Relaxed structures: Pm-3m NbIr3(100) on Fm-3m TiN(100)

5 cells of NbIr3(100) on 8 of TiN(100), with [02-1] along [001]; the film is strained by −2.6% and −2.6% in the plane and +2.0% along its normal. The learned potential PET-MAD placed the film on the substrate, for up to three pairs of terminations. DFT then relaxed up to 6 Å on each side of the interface, with the rest of the substrate held and the rest of the film rigid, and the same atoms of each slab alone.

The interface (45 Ir, 48 N, 15 Nb and 48 Ti atoms), relaxed in r2SCAN+rVV10:
156
Lattice="5.9858 5.9858 0 -5.9858 5.9858 0 0 0 36" pbc="T T F"
N -2.991 2.993 6.569
N 0.001 2.993 6.569
N -5.984 5.985 6.569
N -2.992 5.985 6.569
N 0.001 5.985 6.569
N 2.994 5.985 6.569
N -2.992 8.978 6.569
N 0.001 8.978 6.569
Ti -1.496 4.487 6.752
Ti 1.496 4.487 6.752
Ti -4.489 7.48 6.752
Ti -1.496 7.48 6.752
Ti 1.496 7.48 6.752
Ti 4.489 7.48 6.752
Ti -1.496 10.473 6.752
Ti 1.496 10.473 6.752
N -1.497 4.488 8.733
N 1.496 4.488 8.733
N -4.49 7.481 8.733
N -1.497 7.481 8.733
N 1.496 7.481 8.733
N 4.489 7.481 8.733
N -1.497 10.473 8.733
N 1.496 10.473 8.733
Ti -0.002 2.991 8.753
Ti 2.991 2.991 8.753
Ti -2.995 5.984 8.753
Ti -0.002 5.984 8.753
Ti 2.991 5.984 8.753
Ti 5.984 5.984 8.753
Ti -0.002 8.977 8.753
Ti 2.991 8.977 8.753
Ti 1.494 1.496 10.833
Ti -1.499 4.489 10.833
Ti 1.494 4.489 10.833
Ti 4.487 4.489 10.833
Ti -1.499 7.482 10.833
Ti 1.494 7.482 10.833
Ti 4.487 7.482 10.833
Ti 1.494 10.475 10.833
N -0.001 2.992 10.862
N 2.992 2.992 10.862
N -2.993 5.984 10.862
N -0.001 5.984 10.862
N 2.992 5.984 10.862
N 5.985 5.984 10.862
N -0.001 8.977 10.862
N 2.992 8.977 10.862
N -1.499 4.489 12.937
N 4.487 4.489 12.929
N 1.495 1.496 12.987
Ti -0.009 2.982 12.978
Ti 2.984 3.001 12.98
N 1.495 4.489 12.953
Ti -2.988 5.995 12.978
Ti 0.007 5.979 12.977
Ti 3 5.993 12.98
N -1.498 7.482 12.952
N 1.494 7.482 12.987
N 4.487 7.482 12.952
Ti -0.011 8.971 12.98
Ti 2.982 8.985 12.978
N 1.494 10.475 12.952
Ti 0.005 11.963 12.98
Ti -1.498 1.513 15.072
Ti 1.494 1.496 15.132
N 0.001 2.989 15.132
N 2.985 2.991 15.132
Ti -4.474 4.488 15.072
Ti -1.499 4.489 15.1
Ti 1.477 4.49 15.072
Ti 4.487 4.488 15.06
N -5.983 5.986 15.132
N -2.998 5.989 15.132
N 0.001 5.988 15.132
N 2.989 5.99 15.132
Ti -1.5 7.464 15.072
Ti 1.494 7.482 15.132
N -0.001 8.973 15.132
N 2.987 8.975 15.132
N 4.487 4.488 17.015
N -1.499 4.489 17.062
N 1.494 1.496 17.233
N -4.49 4.492 17.174
N 1.493 4.486 17.175
N -1.496 7.48 17.175
N 1.494 7.482 17.233
N 4.484 7.483 17.175
Ti -0.077 2.931 17.342
Ti -3.057 3.066 17.342
Ti 2.972 3.085 17.311
Ti 0.058 5.911 17.343
Ti -2.922 6.046 17.342
Ti 3.084 6.004 17.31
Ti -0.095 8.959 17.311
Ti 0.017 11.878 17.312
Ir 1.491 1.495 19.361
Ir 1.491 7.482 19.361
Ir -2.081 2.703 19.683
Ir 0.282 3.909 19.683
Ir -3.288 5.067 19.682
Ir 2.683 5.085 19.66
Ir -0.923 6.273 19.683
Ir 5.081 6.288 19.66
Ir -2.1 8.674 19.661
Ir 0.297 9.876 19.661
Nb 2.088 3.276 21.512
Nb -1.503 4.488 21.504
Ir 4.483 4.488 21.549
Nb -5.093 5.701 21.512
Nb 3.27 6.883 21.512
Nb -0.29 8.079 21.513
Ir -0.264 2.09 21.559
Ir 0.895 5.726 21.56
Ir -2.741 6.886 21.559
Ir 2.085 9.236 21.559
Ir 2.686 5.08 23.539
Ir 5.075 6.285 23.539
Ir -2.095 8.677 23.539
Ir 0.294 9.882 23.539
Ir 1.49 1.495 23.564
Ir -2.097 2.69 23.552
Ir 0.295 3.894 23.552
Ir -3.301 5.082 23.552
Ir -0.909 6.286 23.552
Ir 1.49 7.481 23.564
Ir -0.307 2.094 25.532
Nb 2.089 3.291 25.494
Nb -1.502 4.488 25.494
Ir 4.482 4.488 25.532
Nb -5.094 5.685 25.494
Ir 0.891 5.685 25.532
Ir -2.701 6.883 25.532
Nb 3.287 6.883 25.494
Nb -0.305 8.08 25.494
Ir 2.088 9.277 25.532
Ir 1.49 1.492 27.515
Ir -2.101 2.689 27.515
Ir 0.294 3.888 27.517
Ir -3.298 5.086 27.517
Ir 2.687 5.083 27.515
Ir -0.904 6.281 27.515
Ir 5.082 6.283 27.517
Ir 1.491 7.48 27.517
Ir -2.101 8.677 27.517
Ir 0.293 9.872 27.515
Ir -0.304 2.09 29.434
Ir 4.485 4.484 29.434
Ir 0.893 5.681 29.434
Ir -2.698 6.878 29.434
Ir 2.09 9.273 29.434
Nb 2.092 3.291 29.496
Nb -1.499 4.488 29.496
Nb -5.091 5.685 29.496
Nb 3.289 6.883 29.496
Nb -0.302 8.08 29.496

The strained slab of Pm-3m NbIr3(100) alone (45 Ir and 15 Nb atoms), relaxed in r2SCAN+rVV10:
60
Lattice="5.9858 5.9858 0 -5.9858 5.9858 0 0 0 23.04" pbc="T T F"
Ir 1.487 1.496 6.595
Ir -2.104 2.694 6.595
Ir 0.29 3.891 6.595
Ir -3.301 5.088 6.595
Ir 2.684 5.088 6.595
Ir -0.907 6.285 6.595
Ir 5.079 6.285 6.595
Ir 1.487 7.482 6.595
Ir -2.104 8.679 6.595
Ir 0.29 9.877 6.595
Nb 2.086 3.292 8.397
Nb -1.506 4.489 8.397
Nb -5.097 5.686 8.397
Nb 3.283 6.884 8.397
Nb -0.309 8.081 8.397
Ir -0.308 2.095 8.521
Ir 4.48 4.49 8.521
Ir 0.889 5.687 8.521
Ir -2.703 6.884 8.521
Ir 2.086 9.278 8.521
Ir 1.487 1.496 10.48
Ir -2.104 2.694 10.48
Ir 0.29 3.891 10.48
Ir -3.301 5.088 10.48
Ir 2.684 5.088 10.48
Ir -0.907 6.285 10.48
Ir 5.079 6.285 10.48
Ir 1.487 7.482 10.48
Ir -2.104 8.68 10.48
Ir 0.29 9.877 10.48
Nb 2.087 3.293 12.429
Nb -1.505 4.49 12.429
Nb -5.096 5.687 12.429
Nb 3.284 6.884 12.429
Nb -0.308 8.081 12.429
Ir -0.309 2.095 12.467
Ir 4.479 4.49 12.467
Ir 0.888 5.687 12.467
Ir -2.704 6.884 12.467
Ir 2.085 9.278 12.467
Ir 1.488 1.494 14.45
Ir -2.104 2.691 14.45
Ir 2.685 5.085 14.45
Ir -0.907 6.282 14.45
Ir 0.29 9.874 14.45
Ir 0.291 3.89 14.451
Ir -3.3 5.087 14.451
Ir 5.08 6.284 14.451
Ir 1.488 7.481 14.451
Ir -2.103 8.679 14.451
Ir -0.307 2.091 16.369
Nb 2.089 3.292 16.431
Nb -1.502 4.49 16.431
Ir 4.482 4.486 16.369
Nb -5.094 5.687 16.431
Ir 0.89 5.683 16.369
Ir -2.701 6.88 16.369
Nb 3.286 6.884 16.431
Nb -0.305 8.081 16.431
Ir 2.088 9.274 16.369

The interface (45 Ir, 48 N, 15 Nb and 48 Ti atoms), relaxed in r2SCAN+rVV10:
156
Lattice="5.9858 5.9858 0 -5.9858 5.9858 0 0 0 35.84" pbc="T T F"
N -2.991 2.993 6.508
N 0.001 2.993 6.508
N -5.984 5.985 6.508
N -2.992 5.985 6.508
N 0.001 5.985 6.508
N 2.994 5.985 6.508
N -2.992 8.978 6.508
N 0.001 8.978 6.508
Ti -1.496 4.487 6.691
Ti 1.496 4.487 6.691
Ti -4.489 7.48 6.691
Ti -1.496 7.48 6.691
Ti 1.496 7.48 6.691
Ti 4.489 7.48 6.691
Ti -1.496 10.473 6.691
Ti 1.496 10.473 6.691
Ti -0.002 2.991 8.692
Ti 2.991 2.991 8.692
N -1.497 4.488 8.672
N 1.496 4.488 8.672
Ti -2.995 5.984 8.692
Ti -0.002 5.984 8.692
Ti 2.991 5.984 8.692
Ti 5.984 5.984 8.692
N -4.49 7.481 8.672
N -1.497 7.481 8.672
N 1.496 7.481 8.672
N 4.489 7.481 8.672
Ti -0.002 8.977 8.692
Ti 2.991 8.977 8.692
N -1.497 10.473 8.672
N 1.496 10.473 8.672
Ti 1.494 1.496 10.772
N -0.001 2.992 10.802
N 2.992 2.992 10.802
Ti -1.499 4.489 10.772
Ti 1.494 4.489 10.772
Ti 4.487 4.489 10.772
N -2.993 5.984 10.802
N -0.001 5.984 10.802
N 2.992 5.984 10.802
N 5.985 5.984 10.802
Ti -1.499 7.482 10.772
Ti 1.494 7.482 10.772
Ti 4.487 7.482 10.772
N -0.001 8.977 10.802
N 2.992 8.977 10.802
Ti 1.494 10.475 10.772
N 1.495 1.496 12.866
Ti -2.967 3.007 12.928
Ti -0.017 3.02 12.928
N -4.49 4.498 12.895
N -1.498 4.489 12.912
N 1.494 4.48 12.895
N 4.488 4.489 12.909
Ti -2.98 5.958 12.928
Ti -0.03 5.971 12.928
Ti 2.98 5.955 12.916
Ti 5.954 5.997 12.916
N -1.489 7.481 12.895
N 1.494 7.482 12.866
N 4.478 7.482 12.895
Ti -2.964 8.966 12.916
Ti 0.009 9.008 12.916
Ti 1.494 1.496 14.999
Ti 1.497 4.441 15.027
Ti -4.493 4.535 15.027
Ti 4.488 4.489 15
N 2.978 5.968 15.036
N 5.967 5.998 15.036
Ti -1.451 7.483 15.027
Ti 1.495 7.482 14.999
Ti 4.441 7.479 15.027
N -2.977 8.965 15.036
N 0.011 8.995 15.036
N -3.011 3.014 15.071
N -0.023 2.975 15.071
Ti -1.498 4.488 15.058
N -2.973 6.002 15.071
N 0.015 5.963 15.071
N 1.495 1.495 16.971
N 1.495 7.481 16.971
Ti 2.882 5.866 17.147
Ti 5.865 6.094 17.147
Ti -2.875 8.868 17.147
Ti 0.108 9.097 17.147
Ti 0.035 2.948 17.215
N 1.534 4.337 17.192
N 4.488 4.488 17.183
N -4.529 4.641 17.192
Ti -3.03 6.029 17.215
Ti 0.043 6.021 17.215
N 4.336 7.442 17.192
N -1.346 7.52 17.192
Ti 2.947 8.942 17.215
N -1.498 4.488 17.276
Ir 4.489 4.488 19.325
Nb -1.497 4.488 19.472
Nb 1.993 3.398 19.586
Nb -4.986 5.578 19.585
Nb 3.4 6.984 19.585
Nb -0.406 7.977 19.586
Ir -0.217 2.082 19.667
Ir 0.91 5.768 19.667
Ir -2.776 6.895 19.667
Ir 2.083 9.194 19.667
Ir 2.733 5.103 21.522
Ir 5.104 6.244 21.522
Ir -2.111 8.718 21.522
Ir 0.26 9.859 21.522
Ir -2.081 2.698 21.58
Ir 0.294 3.904 21.58
Ir -3.286 5.072 21.58
Ir -0.912 6.278 21.58
Ir -4.489 7.481 21.584
Ir 1.497 7.481 21.584
Ir -1.496 10.474 23.544
Ir -0.296 2.09 23.555
Nb 2.097 3.295 23.573
Nb -1.496 4.488 23.588
Nb -5.09 5.681 23.573
Ir 0.902 5.688 23.555
Ir -2.696 6.886 23.555
Nb 3.296 6.88 23.573
Nb -0.303 8.082 23.573
Ir 2.091 9.274 23.555
Ir -2.095 2.692 25.533
Ir 0.3 3.89 25.533
Ir -3.292 5.087 25.533
Ir 2.693 5.086 25.533
Ir -0.898 6.283 25.533
Ir 5.088 6.284 25.533
Ir -4.49 7.481 25.533
Ir 1.497 7.481 25.533
Ir -2.095 8.678 25.533
Ir 0.299 9.875 25.533
Ir -0.299 2.094 27.531
Ir 0.899 5.686 27.531
Ir -2.693 6.883 27.531
Ir 2.096 9.277 27.531
Ir -1.496 10.474 27.531
Nb 2.096 3.291 27.577
Nb -1.495 4.488 27.577
Nb -5.086 5.685 27.577
Nb 3.294 6.882 27.577
Nb -0.298 8.079 27.577
Ir -2.091 2.693 29.415
Ir 0.304 3.888 29.416
Ir -3.287 5.085 29.416
Ir 2.698 5.087 29.415
Ir -0.894 6.285 29.415
Ir 5.093 6.283 29.416
Ir -4.485 7.482 29.415
Ir 1.501 7.48 29.416
Ir -2.09 8.677 29.416
Ir 0.303 9.876 29.415

The strained slab of Pm-3m NbIr3(100) alone (45 Ir and 15 Nb atoms), relaxed in r2SCAN+rVV10:
60
Lattice="5.9858 5.9858 0 -5.9858 5.9858 0 0 0 23.04" pbc="T T F"
Nb 2.099 3.291 6.556
Nb -1.492 4.488 6.556
Nb -5.084 5.685 6.556
Nb 3.296 6.882 6.556
Nb -0.295 8.08 6.556
Ir -0.295 2.093 6.672
Ir 0.902 5.684 6.672
Ir -2.69 6.882 6.672
Ir 2.099 9.276 6.672
Ir -1.493 10.473 6.672
Ir -2.091 2.692 8.584
Ir 0.303 3.889 8.584
Ir -3.288 5.086 8.584
Ir 2.697 5.086 8.584
Ir -0.894 6.283 8.584
Ir 5.092 6.283 8.584
Ir -4.485 7.48 8.584
Ir 1.5 7.48 8.584
Ir -2.091 8.678 8.584
Ir 0.303 9.874 8.584
Ir -0.295 2.093 10.567
Nb 2.099 3.29 10.577
Nb -1.492 4.488 10.577
Nb -5.084 5.685 10.577
Ir 0.902 5.685 10.567
Ir -2.69 6.882 10.567
Nb 3.296 6.882 10.577
Nb -0.295 8.079 10.577
Ir 2.099 9.276 10.567
Ir -1.492 10.473 10.567
Ir -2.092 2.692 12.544
Ir 0.304 3.889 12.544
Ir -3.288 5.086 12.544
Ir 2.697 5.086 12.544
Ir -0.895 6.283 12.544
Ir 5.092 6.284 12.544
Ir -4.486 7.48 12.544
Ir 1.501 7.481 12.544
Ir -2.091 8.678 12.544
Ir 0.303 9.875 12.544
Ir -0.295 2.094 14.543
Ir 0.902 5.685 14.543
Ir -2.689 6.883 14.543
Ir 2.1 9.277 14.543
Ir -1.492 10.474 14.543
Nb 2.1 3.291 14.588
Nb -1.491 4.488 14.588
Nb -5.083 5.685 14.588
Nb 3.297 6.882 14.588
Nb -0.294 8.079 14.588
Ir -2.087 2.693 16.426
Ir 0.308 3.888 16.428
Ir -3.284 5.085 16.428
Ir 2.701 5.087 16.426
Ir -0.89 6.284 16.426
Ir 5.096 6.282 16.428
Ir -4.482 7.481 16.426
Ir 1.505 7.479 16.428
Ir -2.087 8.677 16.428
Ir 0.307 9.876 16.426
